Relaxed point defects in Y3AlC3 (Pnma)

Each is one defect in a periodic cell, named by the atoms that it adds and removes. Nearby atoms may have rearranged, and its site needn't be the most stable one. Unless it was free, the lattice is the bulk crystal's, which may come from another functional.

One Al vacancy (Al11C36Y36, net moment 0.7 μB), relaxed in r2SCAN:
83
Lattice="0 -10.5881 0 -10.8228 -10.5881 0 0 -21.1762 -11.4857" pbc="T T T"
Y -6.825 -30.775 -11.399
Y -6.816 -37.727 -11.299
Y -6.832 -34.264 -11.297
Y -9.882 -38.003 -10.434
Y -9.896 -34.494 -10.401
Y -9.85 -30.945 -10.416
C -0.762 -29.114 -10.113
C -0.795 -25.594 -10.112
C -0.734 -22.059 -10.084
C -7.796 -32.462 -9.952
C -7.77 -28.947 -9.964
C -7.802 -36.019 -9.892
C -4.828 -30.693 -9.946
C -4.82 -27.166 -9.903
C -4.824 -23.647 -9.909
Y -2.292 -20.294 -9.318
Al -5.677 -32.468 -9.19
Al -5.711 -28.912 -9.219
Y -2.345 -27.351 -9.235
Y -2.373 -23.79 -9.214
Al -5.657 -25.377 -9.128
Y -7.759 -30.687 -8.05
Al -0.269 -25.587 -8.107
Al -0.213 -22.046 -8.099
Al -0.254 -18.519 -8.11
Y -7.772 -27.149 -8.025
Y -7.761 -23.622 -8.038
C -10.212 -30.863 -7.369
C -10.24 -27.345 -7.369
C -10.22 -23.817 -7.38
C -2.369 -22.052 -7.363
C -2.37 -18.533 -7.38
C -2.361 -25.591 -7.334
C -6.186 -28.888 -7.182
C -6.201 -21.783 -7.219
C -6.198 -25.338 -7.118
Y -4.499 -19.977 -7.029
Y -4.47 -26.989 -6.835
Y -4.53 -23.363 -6.722
Y -1.432 -20.311 -5.981
Y -1.438 -16.784 -5.957
Y -1.388 -13.212 -5.987
Y -9.463 -29.144 -5.524
Y -9.422 -25.6 -5.544
Y -9.254 -22.065 -5.498
Y -6.457 -18.016 -4.795
Y -6.371 -25.104 -4.682
C -4.632 -16.538 -4.382
C -4.601 -12.902 -4.298
C -8.467 -16.768 -4.166
C -8.509 -23.88 -4.115
C -8.481 -20.277 -4.11
C -0.614 -18.521 -4.097
C -0.602 -14.996 -4.135
C -0.547 -11.484 -4.137
Y -6.17 -21.257 -3.925
Y -3.015 -14.807 -3.539
Al -10.584 -23.84 -3.391
Al -10.603 -20.313 -3.371
Y -3.139 -18.471 -3.421
Al -10.603 -16.75 -3.387
Y -2.896 -11.349 -3.392
C -5.943 -19.22 -2.523
Al -5.06 -16.428 -2.405
Y -8.537 -18.554 -2.272
Y -8.483 -15.014 -2.266
Al -5.129 -13.088 -2.331
Y -8.576 -22.134 -2.19
C -6.041 -18.197 -1.69
C -5.987 -14.839 -1.619
C -3.002 -13.069 -1.579
C -6.121 -11.501 -1.564
C -3.067 -6.037 -1.64
C -2.795 -9.557 -1.547
C -10.036 -20.309 -1.362
C -10.056 -16.755 -1.4
C -10.078 -13.271 -1.363
Y -0.903 -8.005 -1.074
Y -0.935 -4.471 -1.069
Y -0.946 -11.528 -0.981
Y -4.074 -11.262 -0.312
Y -3.977 -7.823 -0.258
Y -3.971 -4.238 -0.187
